Relaxed structures: Pm-3m Sr3BiN(110) on P-4m2 InGaAs2(100) [zincblende (110)]

2 cells of Sr3BiN(110) on 3 of InGaAs2(100), with [1-10] along [011]; the film is strained by −1.4% and −2.9% in the plane and +1.1% along its normal. The learned potential PET-MAD placed the film on the substrate, for up to three pairs of terminations. DFT then relaxed up to 6 Å on each side of the interface, with the rest of the substrate held and the rest of the film rigid, and the same atoms of each slab alone.

The interface (36 As, 12 Bi, 18 Ga, 18 In, 12 N and 36 Sr atoms), relaxed in r2SCAN+rVV10:
132
Lattice="4.1287 5.929 0 -8.2574 5.929 0 0 0 60.48" pbc="T T F"
As -0.004 1.472 6.854
As -4.133 7.401 6.854
As -0.004 7.401 6.854
Ga -2.068 2.571 7.622
Ga -6.197 8.5 7.622
Ga -2.068 8.5 7.622
In 0.001 0.029 9.088
In -4.128 5.958 9.088
In 0.001 5.958 9.088
As -2.065 4.346 9.283
As 2.063 4.346 9.283
As -2.065 10.274 9.283
As 0.002 1.565 11.259
Ga -2.063 2.944 11.325
As -4.127 7.494 11.259
As 0.002 7.494 11.259
Ga -6.191 8.873 11.325
Ga -2.063 8.873 11.325
In 0 0 13.36
As -2.064 4.327 13.36
As 2.064 4.327 13.36
In -4.129 5.929 13.36
In 0 5.929 13.36
As -2.064 10.256 13.36
As 0 1.602 15.425
Ga -2.064 2.965 15.425
Ga 2.064 2.965 15.425
As -4.129 7.531 15.425
As 0 7.531 15.425
Ga -2.064 8.893 15.425
In 0 0 17.489
As -2.064 4.327 17.489
As 2.064 4.327 17.489
In -4.129 5.929 17.489
In 0 5.929 17.489
As -2.064 10.256 17.489
As 0 1.602 19.553
Ga -2.064 2.965 19.553
Ga 2.064 2.965 19.553
As -4.129 7.531 19.553
As 0 7.531 19.553
Ga -2.064 8.893 19.553
In 0 0 21.618
As -2.064 4.327 21.618
As 2.064 4.327 21.618
In -4.129 5.929 21.618
In 0 5.929 21.618
As -2.064 10.256 21.618
As 0 1.602 23.682
Ga -2.064 2.965 23.682
Ga 2.064 2.965 23.682
As -4.129 7.531 23.682
As 0 7.531 23.682
Ga -2.064 8.893 23.682
In -4.107 5.882 25.671
As -2.097 10.292 25.686
As -2.017 4.31 25.766
As 2.052 4.321 25.751
In 0.028 5.948 25.754
In -0.042 0.074 25.877
As -4.184 7.691 27.605
Ga -2.031 8.898 27.697
As 0.085 7.599 27.807
Ga -1.95 3.012 27.903
Ga 1.933 3.009 27.855
As -0.015 1.473 28.143
In -4.278 5.646 29.048
In 0.132 5.85 29.729
As -2.127 4.519 29.921
As -1.999 9.942 29.854
As 1.982 4.042 30.07
In -4.085 11.448 30.376
Sr -0.621 2.739 31.923
Sr -4.714 5.238 32.269
Sr -5.533 8.81 33.163
Sr -1.4 5.967 33.268
Bi -7.766 5.847 33.448
N 0.402 4.112 33.593
N -3.723 7.015 33.614
Bi -3.504 2.704 33.797
Sr 1.577 5.724 35.256
Sr -2.548 8.728 35.257
Sr -0.478 2.838 35.498
Sr -4.5 5.808 35.609
N -1.537 1.226 37.286
Sr -3.633 2.682 37.277
N -5.711 4.219 37.253
Sr -7.764 5.682 37.334
Bi -1.524 5.713 37.33
Bi -5.66 8.686 37.275
Sr -0.522 2.723 39.131
Sr -4.65 5.688 39.131
Sr 1.543 5.688 39.131
Sr -2.586 8.652 39.131
Bi -3.618 2.723 40.994
N 0.511 4.205 40.994
Bi -7.747 5.688 40.994
Sr -1.554 5.688 40.994
N -3.618 7.17 40.994
Sr -5.682 8.652 40.994
Sr -0.522 2.723 42.857
Sr -4.65 5.688 42.857
Sr 1.543 5.688 42.857
Sr -2.586 8.652 42.857
N -1.554 1.241 44.72
Sr -3.618 2.723 44.72
N -5.682 4.206 44.72
Sr -7.747 5.688 44.72
Bi -1.554 5.688 44.72
Bi -5.682 8.652 44.72
Sr -0.522 2.723 46.583
Sr -4.65 5.688 46.583
Sr 1.543 5.688 46.583
Sr -2.586 8.652 46.583
Bi -3.618 2.723 48.446
N 0.511 4.205 48.446
Bi -7.747 5.688 48.446
Sr -1.554 5.688 48.446
N -3.618 7.17 48.446
Sr -5.682 8.652 48.446
Sr 1.61 5.782 50.174
Sr -2.519 8.746 50.174
Sr -0.485 2.794 50.441
Sr -4.614 5.758 50.441
Bi -1.517 5.764 52.006
Bi -5.646 8.729 52.006
N 2.448 6.983 52.222
N -1.681 9.947 52.222
Sr -3.472 2.929 52.37
Sr -7.601 5.894 52.37
Sr 1.358 5.44 53.597
Sr -2.77 8.405 53.597

The strained slab of Pm-3m Sr3BiN(110) alone (12 Bi, 12 N and 36 Sr atoms), relaxed in r2SCAN+rVV10:
60
Lattice="4.1287 5.929 0 -8.2574 5.929 0 0 0 34.56" pbc="T T F"
Sr -0.725 2.474 6.541
Sr -4.856 5.438 6.541
N 0.37 4.025 7.936
Sr -1.422 5.899 7.851
N -3.759 6.988 7.935
Sr -5.551 8.861 7.856
Bi -3.571 2.844 8.121
Bi -7.7 5.809 8.123
Sr 1.592 5.799 9.707
Sr -2.536 8.764 9.709
Sr -0.455 2.847 9.974
Sr -4.58 5.809 9.974
N -1.566 1.253 11.682
Sr -3.629 2.736 11.704
N -5.694 4.216 11.682
Sr -7.757 5.703 11.702
Bi -1.521 5.755 11.685
Bi -5.65 8.72 11.684
Sr -0.524 2.745 13.545
Sr -4.652 5.709 13.545
Sr 1.541 5.709 13.545
Sr -2.588 8.674 13.545
Bi -3.62 2.745 15.408
N 0.508 4.227 15.408
Bi -7.749 5.709 15.408
Sr -1.556 5.709 15.408
N -3.62 7.191 15.408
Sr -5.684 8.674 15.408
Sr -0.524 2.745 17.271
Sr -4.652 5.709 17.271
Sr 1.541 5.709 17.271
Sr -2.588 8.674 17.271
N -1.556 1.262 19.134
Sr -3.62 2.745 19.134
N -5.684 4.227 19.134
Sr -7.749 5.709 19.134
Bi -1.556 5.709 19.134
Bi -5.684 8.674 19.134
Sr -0.524 2.745 20.997
Sr -4.652 5.709 20.997
Sr 1.541 5.709 20.997
Sr -2.588 8.674 20.997
Bi -3.62 2.745 22.86
N 0.508 4.227 22.86
Bi -7.749 5.709 22.86
Sr -1.556 5.709 22.86
N -3.62 7.191 22.86
Sr -5.684 8.674 22.86
Sr 1.608 5.803 24.588
Sr -2.521 8.768 24.588
Sr -0.487 2.815 24.855
Sr -4.616 5.779 24.855
Bi -1.519 5.786 26.42
Bi -5.648 8.75 26.42
N 2.445 7.004 26.636
N -1.683 9.969 26.636
Sr -3.474 2.951 26.784
Sr -7.603 5.915 26.784
Sr 1.356 5.461 28.011
Sr -2.772 8.426 28.011

The interface (36 As, 12 Bi, 18 Ga, 18 In, 12 N and 36 Sr atoms), relaxed in r2SCAN+rVV10:
132
Lattice="4.1287 5.929 0 -8.2574 5.929 0 0 0 60.48" pbc="T T F"
As -2.07 4.101 6.693
As 2.058 4.101 6.693
As -2.07 10.031 6.693
In -4.135 5.509 7.331
In -0.006 5.509 7.331
In -4.135 11.438 7.331
As 0 1.605 8.939
Ga -2.063 2.978 8.893
Ga 2.066 2.978 8.893
As -4.128 7.534 8.939
As 0 7.534 8.939
Ga -2.063 8.907 8.893
As -2.064 4.307 11.008
As 2.065 4.307 11.008
In -4.128 5.923 11.031
In 0.001 5.923 11.031
As -2.064 10.236 11.008
In -4.128 11.852 11.031
As 0 1.602 13.081
Ga -2.064 2.965 13.081
Ga 2.064 2.965 13.081
As -4.129 7.531 13.081
As 0 7.531 13.081
Ga -2.064 8.893 13.081
In 0 0 15.145
As -2.064 4.327 15.145
As 2.064 4.327 15.145
In -4.129 5.929 15.145
In 0 5.929 15.145
As -2.064 10.256 15.145
As 0 1.602 17.209
Ga -2.064 2.965 17.209
Ga 2.064 2.965 17.209
As -4.129 7.531 17.209
As 0 7.531 17.209
Ga -2.064 8.893 17.209
In 0 0 19.274
As -2.064 4.327 19.274
As 2.064 4.327 19.274
In -4.129 5.929 19.274
In 0 5.929 19.274
As -2.064 10.256 19.274
As 0 1.602 21.338
Ga -2.064 2.965 21.338
Ga 2.064 2.965 21.338
As -4.129 7.531 21.338
As 0 7.531 21.338
Ga -2.064 8.893 21.338
In 0 0 23.402
As -2.064 4.327 23.402
As 2.064 4.327 23.402
In -4.129 5.929 23.402
In 0 5.929 23.402
As -2.064 10.256 23.402
Ga -2.086 2.935 25.415
Ga -6.184 8.874 25.439
As -0.005 1.58 25.525
As -4.144 7.483 25.531
As -0.027 7.508 25.489
Ga -2.096 8.892 25.478
As -2.115 4.361 27.413
As 2.106 4.341 27.482
In 0.005 5.9 27.561
As -2.097 10.235 27.591
In 0.015 0.082 27.703
In -4.178 5.978 27.71
Ga -2.175 2.561 28.99
Ga -6.208 8.531 29.166
Ga -2.109 8.481 29.322
As -0.032 7.269 29.796
As -0.088 1.668 29.899
As -4.215 7.369 29.992
Sr -7.161 5.767 32.181
Sr -3.062 2.716 32.331
Sr 0.402 3.291 33.266
Sr -3.718 6.274 33.292
N -1.917 4.395 33.703
N -6.069 7.355 33.684
Bi 2.379 6.083 33.946
Bi -1.78 9.108 33.892
Sr -0.756 6.075 35.395
Sr -4.915 9.04 35.404
Sr -2.754 3.178 35.697
Sr -6.923 6.133 35.658
Sr 2.295 6.016 37.419
Sr -1.835 8.987 37.408
Bi 0.268 3.095 37.5
Bi -3.864 6.065 37.479
N 0.236 7.517 37.467
N -3.889 10.472 37.472
Sr -2.852 3.073 39.293
Sr -6.98 6.038 39.293
Sr -0.787 6.038 39.293
Sr -4.916 9.002 39.293
Sr 0.245 3.073 41.156
N -1.819 4.556 41.156
Sr -3.884 6.038 41.156
Bi 2.309 6.038 41.156
N -5.948 7.52 41.156
Bi -1.819 9.002 41.156
Sr -2.852 3.073 43.019
Sr -6.98 6.038 43.019
Sr -0.787 6.038 43.019
Sr -4.916 9.002 43.019
Bi 0.245 3.073 44.882
Bi -3.884 6.038 44.882
Sr 2.309 6.038 44.882
N 0.245 7.52 44.882
Sr -1.819 9.002 44.882
N -3.884 10.485 44.882
Sr -2.852 3.073 46.745
Sr -6.98 6.038 46.745
Sr -0.787 6.038 46.745
Sr -4.916 9.002 46.745
Sr 0.245 3.073 48.608
N -1.819 4.556 48.608
Sr -3.884 6.038 48.608
Bi 2.309 6.038 48.608
N -5.948 7.52 48.608
Bi -1.819 9.002 48.608
Sr -0.72 6.132 50.337
Sr -4.849 9.096 50.337
Sr -2.815 3.144 50.603
Sr -6.944 6.108 50.603
Bi 0.282 3.15 52.168
Bi -3.847 6.114 52.168
N 0.118 7.333 52.384
N -4.011 10.297 52.384
Sr 2.455 6.244 52.532
Sr -1.674 9.208 52.532
Sr -0.972 5.79 53.759
Sr -5.1 8.755 53.759
